Relaxed structures from a DFT study of MeCHO adsorbed on α-cristobalite SiO2(101) with 2.4 OSiMe3 and 2.4 OH per nm²

They can include metastable forms and reference structures, such as a clean host or a free molecule. Learned potentials proposed many of the starting structures, and made any amorphous part.

A slab (C14H52O65Si36), relaxed in r2SCAN+rVV10 with the first 40 atoms held:
167
Lattice="12.8567 0 0 -2.0524 12.6918 0 0 0 33" pbc="T T F"
H 7.08 2.814 5
H 3.353 5.987 5
H -0.375 9.16 5
H 8.755 12.333 5
H 1.73 0.184 5.474
H 10.859 3.357 5.474
H 7.132 6.53 5.474
H 3.405 9.703 5.474
O 5.86 1.102 6.332
O 2.133 4.275 6.332
O 11.262 7.448 6.332
O 7.535 10.621 6.332
Si 6.589 2.542 6.355
Si 2.862 5.715 6.355
Si -0.866 8.888 6.355
Si 8.264 12.061 6.355
Si 2.254 0.294 6.843
O 9.267 0.518 6.773
Si 11.383 3.467 6.843
O 5.539 3.691 6.773
Si 7.656 6.64 6.843
O 1.812 6.864 6.773
Si 3.929 9.813 6.843
O 10.941 10.037 6.773
O 0 2.816 6.898
O 9.129 5.989 6.898
O 5.402 9.162 6.898
O 1.675 12.335 6.898
Si 5.232 0.017 7.345
O 2.383 1.84 7.29
Si 1.505 3.19 7.345
O 11.512 5.013 7.29
Si 10.634 6.363 7.345
O 7.785 8.186 7.29
Si 6.907 9.536 7.345
O 4.058 11.358 7.29
O 7.806 2.577 7.414
O 4.078 5.75 7.414
O 0.351 8.923 7.414
O 9.48 12.096 7.414
Si 9.103 1.722 7.841
Si 1.648 8.068 7.833
Si 10.779 11.237 7.848
O 10.411 2.669 7.866
Si 5.376 4.889 7.853
O 6.681 5.845 7.865
O 2.955 9.016 7.866
O -0.773 12.191 7.865
O 5.271 0.652 8.83
O 1.53 3.805 8.846
O 10.685 6.983 8.835
O 6.927 10.15 8.85
O 8.886 1.137 9.326
O 5.189 4.294 9.342
O 1.417 7.465 9.306
O 10.594 10.638 9.335
O 9.617 5.04 10.235
O 2.183 11.404 10.235
Si 4.868 0.199 10.325
O 0.507 1.864 10.269
Si 1.126 3.355 10.345
Si 10.266 6.519 10.321
O 5.912 8.22 10.286
Si 6.543 9.704 10.358
O 11.105 0.595 10.649
O 3.653 6.914 10.6
Si 2.156 7.492 10.735
O -0.06 10.117 10.732
Si 9.605 1.169 10.77
O 7.365 3.764 10.766
Si 5.852 4.323 10.82
Si -1.576 10.661 10.799
O 3.76 1.204 10.929
O 9.151 7.531 10.899
O 0.014 4.352 10.967
O 5.443 10.7 11.007
O 6.169 0.248 11.274
Si 12.57 0.873 11.274
O 2.405 3.413 11.322
Si 8.863 4.071 11.296
O 11.549 6.575 11.296
Si 5.096 7.221 11.266
O 2.245 8.998 11.325
O 7.842 9.756 11.316
Si 1.441 10.399 11.267
O 9.664 2.668 11.382
O 5.907 5.833 11.404
O -1.543 12.166 11.399
O 1.306 6.562 11.73
O 8.767 0.22 11.761
O 4.976 3.393 11.802
Si 9.064 8.837 11.847
O 10.427 9.703 11.773
Si 3.623 2.511 11.881
Si -0.062 5.708 11.852
Si 5.341 12.068 11.867
O 12.496 1.48 12.776
O 8.894 4.713 12.786
O 4.954 7.84 12.759
H 4.541 8.705 12.838
O 1.492 10.977 12.779
H 12.123 2.359 12.895
H 8.555 5.605 12.908
H 1.081 11.823 12.979
O 3.35 2.034 13.38
H 7.567 2.103 13.441
O -0.25 5.366 13.409
O 8.818 8.332 13.354
O 5.101 11.751 13.427
H 0.262 8.496 13.62
H 5.837 1.956 13.757
H 11.424 8.13 13.953
H 9.07 11.342 14.073
C 6.826 1.812 14.189
H 0.985 3.518 14.35
H 2.464 6.76 14.336
C -0.421 8.065 14.358
H 6.266 9.865 14.421
H -0.408 12.364 14.459
H 10.523 10.504 14.621
Si 7.124 0.076 14.744
Si 0.068 6.309 14.753
Si 8.568 9.032 14.847
C 9.463 10.666 14.838
Si 2.745 1.84 14.912
H 6.274 8.182 14.941
H 9.545 0.347 14.985
H 6.929 2.504 15.028
H 3.845 9.737 14.98
H 0.3 2.098 15.134
C 1.152 2.779 15.134
C 1.891 6.292 15.14
C 6.735 9.158 15.106
H 1.242 12.112 15.106
C 2.395 0.033 15.17
H -0.368 8.701 15.247
H 2.287 5.288 15.296
H 2.227 10.136 15.563
C 6.693 12.683 15.64
O 3.83 12.311 15.707
H 10.865 5.489 15.822
H 9.391 11.18 15.799
H 4.344 3.471 15.872
C 3.26 9.963 15.871
H 6.967 11.688 15.982
C 4.004 2.465 16.13
H 1.168 3.305 16.09
C 11.91 5.571 16.125
H 2.078 6.867 16.052
H 8.839 6.898 16.062
H 10.336 7.833 16.126
H 6.505 9.467 16.129
H 4.871 1.806 16.183
C 9.251 7.905 16.156
H -0.084 12.581 16.168
H -0.594 4.569 16.371
H 8.713 0.655 16.509
H 3.291 9.091 16.528
C 3.818 11.18 16.587
H 4.849 10.967 16.901
H -0.906 6.177 17.033
H 3.555 2.511 17.126
H 8.967 8.282 17.143
H 1.98 11.791 17.517
C 3.004 11.556 17.81
H 3.431 12.431 18.302
H 2.981 10.73 18.524
